Relaxed structures from a DFT study of these cases:
- tricarbonyl(trimethylenemethane)ruthenium adsorbed on a full inhibitor layer of ethanol (bound by EtOH → C2H5O* + ½ H2; 5.9 per nm²) on bare Mo(110)
- the reaction Ru(tmm)(CO)3 → C7H5O3Ru* + H* (by C-H scission; Ru(tmm)(CO)3 = tricarbonyl(trimethylenemethane)ruthenium) at a full inhibitor layer of ethanol (bound by EtOH → C2H5O* + ½ H2; 5.9 per nm²) on bare Mo(110)
- the reaction Ru(tmm)(CO)3 → Ru(tmm)(CO)3* (between the inhibitors; Ru(tmm)(CO)3 = tricarbonyl(trimethylenemethane)ruthenium) at a full inhibitor layer of ethanol (bound by EtOH → C2H5O* + ½ H2; 5.9 per nm²) on bare Mo(110)
- the reaction [C2H5O]* + Ru(tmm)(CO)3 → [C2H5O]Ru(tmm)(CO)2* + CO (Ru(tmm)(CO)3 = tricarbonyl(trimethylenemethane)ruthenium) at a full inhibitor layer of ethanol (bound by EtOH → C2H5O* + ½ H2; 5.9 per nm²) on bare Mo(110)
- tricarbonyl(trimethylenemethane)ruthenium adsorbed on a full inhibitor layer of ethanol (bound by EtOH → C2H5O* + ½ H2; 5.9 per nm²), less one molecule per cell, on bare Mo(110)
- the reaction Ru(tmm)(CO)3 → C7H5O3Ru* + H* (by C-H scission; Ru(tmm)(CO)3 = tricarbonyl(trimethylenemethane)ruthenium) at a full inhibitor layer of ethanol (bound by EtOH → C2H5O* + ½ H2; 5.9 per nm²), less one molecule per cell, on bare Mo(110)
- the reaction [C2H5O]* + Ru(tmm)(CO)3 → [C2H5O]Ru(tmm)(CO)2* + CO (Ru(tmm)(CO)3 = tricarbonyl(trimethylenemethane)ruthenium) at a full inhibitor layer of ethanol (bound by EtOH → C2H5O* + ½ H2; 5.9 per nm²), less one molecule per cell, on bare Mo(110)
- the reaction Ru(tmm)(CO)3 → Ru(tmm)(CO)3* (between the inhibitors; Ru(tmm)(CO)3 = tricarbonyl(trimethylenemethane)ruthenium) at a full inhibitor layer of ethanol (bound by EtOH → C2H5O* + ½ H2; 5.9 per nm²), less one molecule per cell, on bare Mo(110)

They can include metastable forms and reference structures, such as a clean host or a free molecule. Learned potentials proposed many of the starting structures, and made any amorphous part.

A slab (C18H45Mo88O9), relaxed in r2SCAN+rVV10 with the first 44 atoms held:
160
Lattice="12.9631 0 0 -6.1003 11.8623 0 0 0 25" pbc="T T F"
Mo 6.482 0 6
Mo 9.15 0.539 6
Mo 11.819 1.078 6
Mo 1.525 1.618 6
Mo 4.194 2.157 6
Mo 6.863 2.696 6
Mo 9.532 3.235 6
Mo -0.762 3.774 6
Mo 1.906 4.314 6
Mo 4.575 4.853 6
Mo 7.244 5.392 6
Mo -3.05 5.931 6
Mo -0.381 6.47 6
Mo 2.288 7.01 6
Mo 4.957 7.549 6
Mo 7.625 8.088 6
Mo -2.669 8.627 6
Mo 0 9.166 6
Mo 2.669 9.706 6
Mo 5.338 10.245 6
Mo -4.957 10.784 6
Mo -2.288 11.323 6
Mo 0 0 8.223
Mo 2.669 0.539 8.223
Mo 5.338 1.078 8.223
Mo 8.007 1.618 8.223
Mo 10.676 2.157 8.223
Mo 0.381 2.696 8.223
Mo 3.05 3.235 8.223
Mo 5.719 3.774 8.223
Mo 8.388 4.314 8.223
Mo -1.906 4.853 8.223
Mo 0.763 5.392 8.223
Mo 3.431 5.931 8.223
Mo 6.1 6.47 8.223
Mo 8.769 7.01 8.223
Mo -1.525 7.549 8.223
Mo 1.144 8.088 8.223
Mo 3.813 8.627 8.223
Mo 6.482 9.166 8.223
Mo -3.813 9.706 8.223
Mo -1.144 10.245 8.223
Mo 1.525 10.784 8.223
Mo 4.194 11.323 8.223
Mo 1.905 4.299 10.449
Mo 4.572 4.86 10.41
Mo -2.697 8.619 10.44
Mo 2.658 9.711 10.422
Mo -4.968 10.76 10.444
Mo 9.17 0.546 10.492
Mo 11.838 1.073 10.465
Mo 1.53 1.603 10.46
Mo 4.194 2.158 10.458
Mo 6.881 2.708 10.457
Mo 9.535 3.246 10.456
Mo -0.739 3.779 10.469
Mo 7.264 5.424 10.461
Mo 9.905 5.927 10.461
Mo -0.378 6.491 10.452
Mo 2.27 7.012 10.472
Mo 4.958 7.572 10.465
Mo 7.63 8.104 10.481
Mo -0.002 9.171 10.474
Mo 5.323 10.235 10.486
Mo -2.272 11.339 10.469
Mo 0.384 11.859 10.454
Mo 5.788 3.829 12.54
Mo -1.886 4.843 12.474
Mo 6.047 6.401 12.513
Mo -0.019 0.067 12.613
Mo 2.545 0.485 12.597
Mo 7.955 1.658 12.565
Mo 3.179 3.222 12.567
Mo 3.427 5.846 12.55
Mo 1.22 8.111 12.577
Mo -3.765 9.761 12.589
Mo -1.22 10.184 12.589
Mo 1.524 10.845 12.638
Mo 4.065 11.268 12.6
Mo 5.415 1.121 12.734
Mo 10.761 2.209 12.71
Mo 0.359 2.774 12.657
Mo 8.884 6.994 12.731
Mo -1.491 7.55 12.653
Mo 3.809 8.588 12.668
Mo 6.464 9.156 12.712
Mo 8.362 4.374 12.782
Mo 0.853 5.346 12.784
O 11.298 0.512 14.066
O 3.569 1.634 14.057
O 9.033 2.68 14.087
O 0.171 6.988 14.105
O 8.228 8.642 14.075
O -0.194 11.309 14.077
O 0.724 3.956 14.429
O 5.185 8.667 14.356
O 8.578 5.72 14.464
H 5.898 6.753 14.842
H 10.257 4.709 15.082
H -2.618 6.456 15.22
H -1.045 3.369 15.307
H 3.474 6.748 15.295
C 5.422 7.649 15.31
C 3.14 1.712 15.425
H 2.049 1.806 15.403
H 6.783 1.991 15.417
C 9.674 5.6 15.36
C 0.659 7.246 15.438
H 1.435 8.014 15.353
C 11.622 0.498 15.471
C 8.88 2.394 15.481
C -0.2 4.045 15.502
H -0.617 5.057 15.532
H -3.278 8.583 15.505
C -4.367 8.699 15.46
C -0.378 11.272 15.5
H 12.709 0.382 15.552
H 9.142 1.343 15.622
H 3.463 3.824 15.64
H -4.335 10.84 15.595
H 7.164 3.677 15.734
H 4.962 10.301 15.713
H -1.184 10.563 15.72
H 5.387 0.4 15.819
H 1.153 6.336 15.792
H 1.296 9.961 15.84
H 3.387 0.766 15.918
H 11.373 1.48 15.883
H 8.138 7.838 15.947
H -1.025 8.482 15.901
C 7.471 2.65 15.952
H 9.602 3.001 16.037
C 4.16 7.211 16.013
H 6.142 8.03 16.043
H 1.658 11.675 15.993
H 4.856 2.835 16.094
C 3.768 2.892 16.126
C -4.794 9.99 16.109
H 7.087 10.102 16.059
C 0.906 10.913 16.2
C 4.802 11.259 16.211
H 3.727 11.435 16.245
C -0.434 7.695 16.376
H 3.659 8.071 16.468
H -1.104 6.879 16.648
C 0.435 3.711 16.836
C 9.262 5.513 16.821
H 4.396 6.481 16.792
H 0.763 2.671 16.87
H 7.39 2.463 17.027
H 1.3 4.349 17.029
H 8.496 4.757 16.98
H 3.449 2.919 17.171
H 8.878 6.465 17.189
H -4.488 9.995 17.159
H 5.175 11.203 17.238
H 0.006 8.094 17.293
H 0.751 10.855 17.28
H 10.133 5.249 17.429
H -0.292 3.863 17.639

A slab (C25H51Mo88O12Ru), relaxed in r2SCAN+rVV10 with the first 44 atoms held:
177
Lattice="12.9631 0 0 -6.1003 11.8623 0 0 0 30" pbc="T T F"
Mo 6.482 0 6
Mo 9.15 0.539 6
Mo 11.819 1.078 6
Mo 1.525 1.618 6
Mo 4.194 2.157 6
Mo 6.863 2.696 6
Mo 9.532 3.235 6
Mo -0.762 3.774 6
Mo 1.906 4.314 6
Mo 4.575 4.853 6
Mo 7.244 5.392 6
Mo -3.05 5.931 6
Mo -0.381 6.47 6
Mo 2.288 7.01 6
Mo 4.957 7.549 6
Mo 7.625 8.088 6
Mo -2.669 8.627 6
Mo 0 9.166 6
Mo 2.669 9.706 6
Mo 5.338 10.245 6
Mo -4.957 10.784 6
Mo -2.288 11.323 6
Mo 0 0 8.223
Mo 2.669 0.539 8.223
Mo 5.338 1.078 8.223
Mo 8.007 1.618 8.223
Mo 10.676 2.157 8.223
Mo 0.381 2.696 8.223
Mo 3.05 3.235 8.223
Mo 5.719 3.774 8.223
Mo 8.388 4.314 8.223
Mo -1.906 4.853 8.223
Mo 0.763 5.392 8.223
Mo 3.431 5.931 8.223
Mo 6.1 6.47 8.223
Mo 8.769 7.01 8.223
Mo -1.525 7.549 8.223
Mo 1.144 8.088 8.223
Mo 3.813 8.627 8.223
Mo 6.482 9.166 8.223
Mo -3.813 9.706 8.223
Mo -1.144 10.245 8.223
Mo 1.525 10.784 8.223
Mo 4.194 11.323 8.223
Mo 6.899 2.689 10.425
Mo -0.739 3.795 10.441
Mo 4.582 4.857 10.445
Mo -0.381 6.495 10.444
Mo 2.275 7.004 10.433
Mo 7.617 8.094 10.429
Mo -2.702 8.621 10.439
Mo -4.969 10.769 10.446
Mo 9.168 0.552 10.455
Mo 11.825 1.072 10.461
Mo 1.532 1.615 10.451
Mo 4.201 2.171 10.492
Mo 9.544 3.256 10.481
Mo 1.917 4.333 10.498
Mo 7.255 5.413 10.462
Mo -3.046 5.947 10.466
Mo 4.94 7.551 10.464
Mo 0.001 9.16 10.468
Mo 2.685 9.725 10.473
Mo 5.332 10.268 10.503
Mo -2.276 11.332 10.462
Mo 0.393 11.856 10.459
Mo 3.747 8.596 12.548
Mo 0.044 0.138 12.638
Mo 2.585 0.478 12.583
Mo 8.031 1.615 12.586
Mo 10.677 2.275 12.577
Mo 0.293 2.742 12.615
Mo 3.126 3.177 12.634
Mo 5.799 3.799 12.607
Mo -1.894 4.986 12.572
Mo 6.105 6.485 12.616
Mo 1.203 8.072 12.582
Mo 6.546 9.075 12.649
Mo -3.764 9.757 12.618
Mo -1.215 10.195 12.564
Mo 1.57 10.889 12.644
Mo 5.424 1.049 12.693
Mo 8.391 4.357 12.706
Mo 0.793 5.35 12.657
Mo 3.471 5.878 12.702
Mo 8.804 7.051 12.677
Mo -1.419 7.587 12.674
Mo 4.195 11.32 12.769
H 6.455 2.25 13.677
O 4.866 9.593 14.005
O 3.511 1.529 14.131
O 9.036 2.717 14.075
C 4.434 4.36 14.131
O 9.472 5.554 14.139
O -0.132 11.225 14.078
O 8.11 8.789 14.169
O 0.851 3.973 14.293
O 0.005 7.432 14.294
O 11.795 0.082 14.353
H 3.752 3.724 14.724
C 4.607 5.671 14.773
H 6.083 7.333 14.919
H 6.765 5.621 14.977
H 11.278 1.949 15.064
C 5.906 6.266 15.081
H 0.009 1.535 15.195
C 3.443 6.407 15.238
H 3.398 7.486 15.211
H 0.699 9.148 15.169
C 11.962 1.125 15.305
H 1.956 2.064 15.325
H -0.931 3.814 15.325
H 2.487 5.894 15.252
H 5.324 0.745 15.414
C 2.85 1.448 15.426
C 0.041 4.309 15.426
H -0.14 5.385 15.387
C 0.059 8.303 15.436
C 4.808 9.563 15.446
C -0.465 11.567 15.442
C 8.949 2.508 15.496
C 9.147 5.823 15.527
H 8.561 6.744 15.546
C 8.043 9.266 15.526
H -2.944 10.04 15.511
H 7.557 10.247 15.488
H 3.238 10.993 15.541
H 2.526 0.409 15.565
H -0.945 8.712 15.598
H 2.675 9.333 15.619
H 9.272 1.479 15.687
H 6.871 1.985 15.704
H -1.333 10.973 15.734
H 7.153 3.699 15.775
H 5.031 8.551 15.774
H 5.584 10.225 15.811
H 8.505 5.025 15.893
H -1.88 6.632 15.941
C 3.468 10.006 15.946
H 9.679 3.176 15.966
H 7.651 0.053 16.084
C 7.571 2.734 16.06
H 7.407 8.582 16.1
C -3.557 9.4 16.149
H -3.057 8.439 16.247
H 4.27 2.797 16.402
C -2.602 5.959 16.401
C 0.651 11.422 16.443
C 3.653 1.923 16.626
H -2.12 4.999 16.578
H 1.587 7.27 16.595
C 11.76 0.691 16.743
C 0.718 3.955 16.729
C 0.568 7.64 16.699
H 0.893 10.392 16.685
H 1.725 4.373 16.755
H 10.775 0.255 16.911
H 0.79 2.879 16.883
Ru 4.851 5.926 17.005
H -0.068 6.815 17.018
H 3.468 10.051 17.037
H 4.291 1.151 17.052
H 7.62 2.689 17.149
H -3.642 9.851 17.141
H 6.415 11.828 17.054
H 6.445 0.058 17.367
H 11.853 1.565 17.392
H 2.954 2.224 17.409
H -2.902 6.366 17.369
H 0.569 8.375 17.509
H 0.163 4.376 17.572
C 6.325 5.164 17.88
C 4.826 7.612 17.89
C 3.723 5.012 18.208
O 7.26 4.829 18.475
O 4.877 8.484 18.648
O 3.085 4.476 19.008

A slab (C25H51Mo88O12Ru), relaxed in r2SCAN+rVV10 with the first 44 atoms held:
177
Lattice="12.9631 0 0 -6.1003 11.8623 0 0 0 30" pbc="T T F"
Mo 6.482 0 6
Mo 9.15 0.539 6
Mo 11.819 1.078 6
Mo 1.525 1.618 6
Mo 4.194 2.157 6
Mo 6.863 2.696 6
Mo 9.532 3.235 6
Mo -0.762 3.774 6
Mo 1.906 4.314 6
Mo 4.575 4.853 6
Mo 7.244 5.392 6
Mo -3.05 5.931 6
Mo -0.381 6.47 6
Mo 2.288 7.01 6
Mo 4.957 7.549 6
Mo 7.625 8.088 6
Mo -2.669 8.627 6
Mo 0 9.166 6
Mo 2.669 9.706 6
Mo 5.338 10.245 6
Mo -4.957 10.784 6
Mo -2.288 11.323 6
Mo 0 0 8.223
Mo 2.669 0.539 8.223
Mo 5.338 1.078 8.223
Mo 8.007 1.618 8.223
Mo 10.676 2.157 8.223
Mo 0.381 2.696 8.223
Mo 3.05 3.235 8.223
Mo 5.719 3.774 8.223
Mo 8.388 4.314 8.223
Mo -1.906 4.853 8.223
Mo 0.763 5.392 8.223
Mo 3.431 5.931 8.223
Mo 6.1 6.47 8.223
Mo 8.769 7.01 8.223
Mo -1.525 7.549 8.223
Mo 1.144 8.088 8.223
Mo 3.813 8.627 8.223
Mo 6.482 9.166 8.223
Mo -3.813 9.706 8.223
Mo -1.144 10.245 8.223
Mo 1.525 10.784 8.223
Mo 4.194 11.323 8.223
Mo 1.543 1.613 10.439
Mo 6.902 2.695 10.438
Mo 9.523 3.247 10.446
Mo 4.589 4.856 10.426
Mo 9.899 5.926 10.447
Mo -0.388 6.492 10.427
Mo 2.259 7.011 10.45
Mo -2.71 8.618 10.433
Mo -4.974 10.763 10.447
Mo 9.177 0.563 10.47
Mo 11.832 1.082 10.46
Mo 4.21 2.17 10.491
Mo -0.738 3.783 10.461
Mo 1.92 4.327 10.492
Mo 7.259 5.417 10.48
Mo 4.936 7.554 10.471
Mo 7.622 8.085 10.456
Mo -0.001 9.17 10.463
Mo 2.685 9.725 10.459
Mo 5.323 10.255 10.49
Mo -2.276 11.332 10.467
Mo 0.394 11.856 10.456
Mo -1.858 4.858 12.462
Mo 1.177 8.102 12.531
Mo 0.04 0.15 12.567
Mo 2.579 0.478 12.573
Mo 8.033 1.632 12.562
Mo 0.367 2.786 12.636
Mo 3.117 3.199 12.609
Mo 5.792 3.81 12.617
Mo 6.07 6.491 12.611
Mo -1.508 7.532 12.629
Mo 3.753 8.617 12.591
Mo 6.501 9.127 12.648
Mo -3.77 9.743 12.614
Mo -1.217 10.182 12.56
Mo 1.552 10.881 12.65
Mo 5.395 1.071 12.718
Mo 10.779 2.184 12.708
Mo 3.458 5.894 12.686
Mo 8.872 7.013 12.74
Mo 4.118 11.272 12.741
Mo 8.385 4.386 12.759
Mo 0.77 5.373 12.751
H 6.446 2.271 13.682
O 3.539 1.529 14.1
O 9.064 2.697 14.059
C 4.379 4.381 14.125
O 0.063 7.163 14.147
O 8.158 8.644 14.104
O 4.882 9.686 14.054
O -0.139 11.224 14.068
O 11.369 0.634 14.18
O 0.812 3.981 14.381
O 8.753 5.699 14.427
H 3.711 3.735 14.719
C 4.562 5.696 14.757
H 10.401 4.645 15.049
H 6.74 5.58 15.038
C 3.397 6.523 14.996
H 6.07 7.295 14.963
H -0.018 1.549 15.102
C 5.878 6.228 15.078
H -2.4 6.392 15.129
H 2.434 6.054 15.162
H 3.476 7.578 15.218
C 12.275 0.706 15.304
C 9.86 5.568 15.311
C 0.259 7.966 15.334
H 1.258 8.41 15.255
H -0.463 8.783 15.274
H 6.811 11.671 15.278
C 2.981 1.314 15.418
H 1.928 1.594 15.354
H -0.899 3.418 15.395
C 8.992 2.391 15.464
C -0.046 4.099 15.518
H -0.451 5.111 15.531
C 8.171 8.724 15.541
C 4.889 9.622 15.49
C -0.492 11.362 15.463
H 3.021 0.239 15.615
H 5.199 0.497 15.569
H 9.266 1.338 15.568
H 6.885 1.991 15.686
H -3.121 10.033 15.682
H -1.288 10.646 15.677
H 3.292 11.016 15.728
H -2.685 8.329 15.814
H 5.14 8.606 15.786
H 2.785 9.34 15.758
H 7.457 9.497 15.833
H 7.309 3.685 15.852
H 7.813 7.768 15.928
H 5.679 10.272 15.855
H 9.76 2.987 15.962
C 7.644 2.669 16.069
C -3.435 9.071 16.089
C 3.572 10.021 16.074
H 1.48 11.839 16.152
C 0.648 11.195 16.427
H 4.743 2.033 16.489
C 3.657 2.094 16.524
H 3.405 3.153 16.509
H 1.001 10.171 16.487
C 11.67 0.874 16.683
C 0.13 7.245 16.653
H 11.28 1.878 16.839
C 0.685 3.812 16.808
C 9.454 5.551 16.772
H 0.87 6.456 16.77
H -0.868 6.826 16.797
H 10.881 0.157 16.893
H 0.965 2.762 16.892
H 1.596 4.409 16.882
H 8.675 4.817 16.971
Ru 4.734 6.053 17.033
H 9.081 6.523 17.094
H 7.703 2.553 17.152
H -3.486 9.141 17.179
H 3.624 10.009 17.165
H 12.465 0.712 17.415
H -2.642 5.303 17.391
H 0.304 11.498 17.42
H 3.331 1.697 17.49
H 0.301 7.969 17.454
H 0.052 4.062 17.664
C 5.435 4.465 17.759
C 5.471 7.613 17.79
C 3.369 5.978 18.303
O 5.859 3.631 18.447
O 6.045 8.441 18.369
O 2.5 5.96 19.064

A slab (C18H45Mo88O9), relaxed in r2SCAN+rVV10 with the first 44 atoms held:
160
Lattice="12.9631 0 0 -6.1003 11.8623 0 0 0 25" pbc="T T F"
Mo 6.482 0 6
Mo 9.15 0.539 6
Mo 11.819 1.078 6
Mo 1.525 1.618 6
Mo 4.194 2.157 6
Mo 6.863 2.696 6
Mo 9.532 3.235 6
Mo -0.762 3.774 6
Mo 1.906 4.314 6
Mo 4.575 4.853 6
Mo 7.244 5.392 6
Mo -3.05 5.931 6
Mo -0.381 6.47 6
Mo 2.288 7.01 6
Mo 4.957 7.549 6
Mo 7.625 8.088 6
Mo -2.669 8.627 6
Mo 0 9.166 6
Mo 2.669 9.706 6
Mo 5.338 10.245 6
Mo -4.957 10.784 6
Mo -2.288 11.323 6
Mo 0 0 8.223
Mo 2.669 0.539 8.223
Mo 5.338 1.078 8.223
Mo 8.007 1.618 8.223
Mo 10.676 2.157 8.223
Mo 0.381 2.696 8.223
Mo 3.05 3.235 8.223
Mo 5.719 3.774 8.223
Mo 8.388 4.314 8.223
Mo -1.906 4.853 8.223
Mo 0.763 5.392 8.223
Mo 3.431 5.931 8.223
Mo 6.1 6.47 8.223
Mo 8.769 7.01 8.223
Mo -1.525 7.549 8.223
Mo 1.144 8.088 8.223
Mo 3.813 8.627 8.223
Mo 6.482 9.166 8.223
Mo -3.813 9.706 8.223
Mo -1.144 10.245 8.223
Mo 1.525 10.784 8.223
Mo 4.194 11.323 8.223
Mo 4.57 4.861 10.412
Mo -2.698 8.62 10.437
Mo 2.656 9.711 10.415
Mo -4.971 10.759 10.448
Mo 6.488 0.001 10.453
Mo 9.173 0.549 10.493
Mo 11.838 1.072 10.459
Mo 1.535 1.602 10.458
Mo 4.196 2.159 10.458
Mo 6.884 2.71 10.463
Mo 9.534 3.247 10.459
Mo -0.741 3.777 10.466
Mo 1.903 4.303 10.455
Mo 7.264 5.427 10.466
Mo 9.902 5.929 10.464
Mo -0.38 6.488 10.451
Mo 2.267 7.01 10.473
Mo 4.952 7.569 10.462
Mo 7.629 8.104 10.485
Mo -0.005 9.172 10.47
Mo 5.318 10.234 10.481
Mo -2.271 11.34 10.469
Mo 5.794 3.828 12.542
Mo -1.877 4.839 12.472
Mo 6.043 6.395 12.516
Mo -0.018 0.068 12.61
Mo 2.55 0.48 12.598
Mo 7.96 1.662 12.575
Mo 0.366 2.761 12.639
Mo 3.188 3.216 12.571
Mo 3.409 5.832 12.556
Mo -1.499 7.534 12.643
Mo 1.204 8.107 12.564
Mo -3.763 9.766 12.593
Mo -1.217 10.19 12.577
Mo 1.527 10.855 12.628
Mo 4.071 11.263 12.598
Mo 5.421 1.121 12.743
Mo 10.765 2.198 12.712
Mo 3.799 8.592 12.658
Mo 6.454 9.133 12.701
Mo 8.375 4.387 12.797
Mo 0.847 5.34 12.812
Mo 8.893 7.004 12.752
O 11.311 0.487 14.075
O 3.577 1.628 14.059
O 9.047 2.696 14.09
O 0.1 7.068 14.132
O 8.163 8.683 14.069
O -0.165 11.293 14.08
O 5.158 8.594 14.35
O 0.709 3.895 14.426
O 8.583 5.767 14.484
H 5.715 6.62 14.815
H -1.122 3.285 15.146
H 10.295 4.866 15.176
H 3.269 6.791 15.184
H 1.384 8.278 15.176
H -2.675 6.616 15.287
C 5.287 7.54 15.288
C 3.155 1.718 15.429
H 2.064 1.784 15.413
C 9.655 5.726 15.417
C 0.436 7.752 15.355
H 12.763 0.295 15.517
C 11.674 0.427 15.469
H 6.826 2.038 15.467
C 8.925 2.461 15.496
C -0.268 3.91 15.454
H -0.335 8.509 15.523
C 8.177 8.885 15.487
H -3.268 10.401 15.514
C -0.282 11.27 15.51
H 3.403 3.843 15.618
H -0.652 4.927 15.554
H 9.217 1.424 15.677
H 7.202 3.733 15.736
H 7.359 9.575 15.725
H 5.067 10.215 15.714
H 5.384 0.36 15.826
H -2.65 8.764 15.757
H -0.984 10.478 15.785
H 7.828 0.026 15.887
H 3.431 0.789 15.938
H 11.445 1.398 15.916
C 3.97 7.181 15.933
H 7.964 7.92 15.945
H 1.53 10.144 15.857
C 7.517 2.714 15.977
H 4.844 2.911 16.049
H 9.643 3.105 16.014
C -3.477 9.439 15.99
C 3.754 2.928 16.106
H 5.996 7.846 16.06
C 1.06 11.077 16.17
C 4.866 11.173 16.196
H 3.786 11.323 16.196
H 1.293 6.048 16.346
H 3.523 8.065 16.396
C 0.591 6.856 16.558
H 0.555 2.369 16.733
H 4.122 6.415 16.699
C 0.274 3.422 16.781
C 9.197 5.645 16.863
H -0.36 6.429 16.881
H 8.529 4.804 17.034
H 7.449 2.554 17.057
H 1.149 3.996 17.086
H -3.531 9.575 17.075
H 3.457 2.951 17.158
H 8.678 6.554 17.172
H 5.21 11.138 17.234
H 0.949 11.075 17.258
H 0.993 7.449 17.384
H 10.071 5.527 17.511
H -0.495 3.53 17.553

A slab (C23H46Mo88O11Ru), relaxed in r2SCAN+rVV10 with the first 44 atoms held:
169
Lattice="12.9631 0 0 -6.1003 11.8623 0 0 0 27.5" pbc="T T F"
Mo 6.482 0 6
Mo 9.15 0.539 6
Mo 11.819 1.078 6
Mo 1.525 1.618 6
Mo 4.194 2.157 6
Mo 6.863 2.696 6
Mo 9.532 3.235 6
Mo -0.762 3.774 6
Mo 1.906 4.314 6
Mo 4.575 4.853 6
Mo 7.244 5.392 6
Mo -3.05 5.931 6
Mo -0.381 6.47 6
Mo 2.288 7.01 6
Mo 4.957 7.549 6
Mo 7.625 8.088 6
Mo -2.669 8.627 6
Mo 0 9.166 6
Mo 2.669 9.706 6
Mo 5.338 10.245 6
Mo -4.957 10.784 6
Mo -2.288 11.323 6
Mo 0 0 8.223
Mo 2.669 0.539 8.223
Mo 5.338 1.078 8.223
Mo 8.007 1.618 8.223
Mo 10.676 2.157 8.223
Mo 0.381 2.696 8.223
Mo 3.05 3.235 8.223
Mo 5.719 3.774 8.223
Mo 8.388 4.314 8.223
Mo -1.906 4.853 8.223
Mo 0.763 5.392 8.223
Mo 3.431 5.931 8.223
Mo 6.1 6.47 8.223
Mo 8.769 7.01 8.223
Mo -1.525 7.549 8.223
Mo 1.144 8.088 8.223
Mo 3.813 8.627 8.223
Mo 6.482 9.166 8.223
Mo -3.813 9.706 8.223
Mo -1.144 10.245 8.223
Mo 1.525 10.784 8.223
Mo 4.194 11.323 8.223
Mo 9.139 0.535 10.448
Mo 1.541 1.601 10.43
Mo 4.188 2.171 10.443
Mo 9.536 3.207 10.427
Mo 9.903 5.923 10.439
Mo -2.692 8.619 10.434
Mo 2.678 9.715 10.426
Mo 6.504 0.006 10.473
Mo 11.822 1.061 10.458
Mo 6.862 2.693 10.466
Mo -0.75 3.781 10.455
Mo 1.893 4.31 10.45
Mo 4.578 4.87 10.457
Mo 7.27 5.402 10.455
Mo -0.392 6.464 10.478
Mo 2.28 7.008 10.474
Mo 4.948 7.548 10.467
Mo 7.615 8.065 10.502
Mo 0.002 9.166 10.47
Mo 5.318 10.239 10.466
Mo -4.981 10.761 10.466
Mo -2.259 11.341 10.467
Mo 10.608 2.117 12.528
Mo 5.716 3.731 12.546
Mo 0.041 0.128 12.63
Mo 2.582 0.491 12.604
Mo 0.305 2.7 12.615
Mo 3.104 3.235 12.61
Mo 8.359 4.394 12.619
Mo -1.968 4.765 12.592
Mo 3.379 5.799 12.632
Mo -1.562 7.497 12.615
Mo 1.184 8.121 12.573
Mo 3.807 8.516 12.64
Mo -3.727 9.79 12.596
Mo -1.195 10.198 12.581
Mo 1.578 10.821 12.606
Mo 4.161 11.204 12.613
Mo 5.374 1.141 12.71
Mo 8.048 1.724 12.677
Mo 0.79 5.426 12.727
Mo 6.038 6.452 12.711
Mo 8.825 7.082 12.706
Mo 6.457 9.185 12.705
O -0.076 11.337 14.041
O 3.637 1.576 14.076
O -0.394 4.242 14.059
O 7.698 5.86 14.103
O 4.407 6.891 14.143
O 0.007 7.132 14.088
O 8.176 8.726 14.098
O 5.795 10.864 14.078
O 8.094 1.827 15.122
H 1.407 9.611 15.339
C -0.306 7.509 15.435
H -0.539 8.579 15.424
C 3.498 1.518 15.493
C -0.566 4.077 15.469
C 7.655 5.564 15.501
C 4.238 6.548 15.525
C 8.416 8.778 15.512
H -3.015 10.268 15.47
C 5.565 10.948 15.491
C 0.005 11.226 15.469
H 11.002 1.131 15.558
H -1.376 3.353 15.609
H 9.392 4.3 15.591
H 6.971 4.713 15.628
H 3.228 6.141 15.645
H -0.213 0.921 15.683
H 2.431 1.481 15.723
H 0.969 2.625 15.669
H 3.749 3.636 15.694
H -1.228 6.988 15.72
H 4.567 10.545 15.684
H -4.625 10.937 15.692
H 2.154 11.16 15.665
H 3.934 0.582 15.85
H 4.944 5.746 15.76
H 9.738 6.012 15.793
H -3.844 7.976 15.754
H -0.869 10.666 15.821
H 6.049 0.372 15.89
H 5.233 2.715 15.94
H 1.531 4.271 15.904
H -0.896 5.029 15.892
C 1.282 10.543 15.893
C 11.789 0.503 15.989
C 9.022 5.225 16.042
H 7.225 6.426 16.022
H 7.47 8.565 16.02
C -3.977 10.102 15.963
H 6.289 10.302 15.996
C 4.154 2.72 16.132
C 0.705 3.587 16.108
H 1.733 7.68 16.083
H 3.748 8.546 16.142
C 8.208 1.833 16.27
H 5.459 8.142 16.298
C 0.808 7.208 16.407
C 4.446 7.75 16.41
H 0.98 6.138 16.501
H -3.833 10.091 17.048
H 1.263 10.325 16.964
H 11.719 0.53 17.079
H 8.977 5.106 17.126
H 3.974 2.732 17.211
H 0.578 3.47 17.187
H 0.548 7.603 17.394
H 4.287 7.486 17.459
H 6.275 3.681 17.913
H 5.617 1.289 17.979
Ru 8.426 1.811 18.187
C 9.253 0.099 18.311
C 10.042 2.817 18.262
O 11.003 3.433 18.369
O 3.623 10.924 18.443
C 6.995 3.471 18.694
C 6.356 1.139 18.754
H 7.466 4.331 19.155
H 6.335 0.18 19.257
C 6.85 2.276 19.466
C 7.928 2.002 20.365
H 7.934 1.061 20.9
H 8.424 2.831 20.854
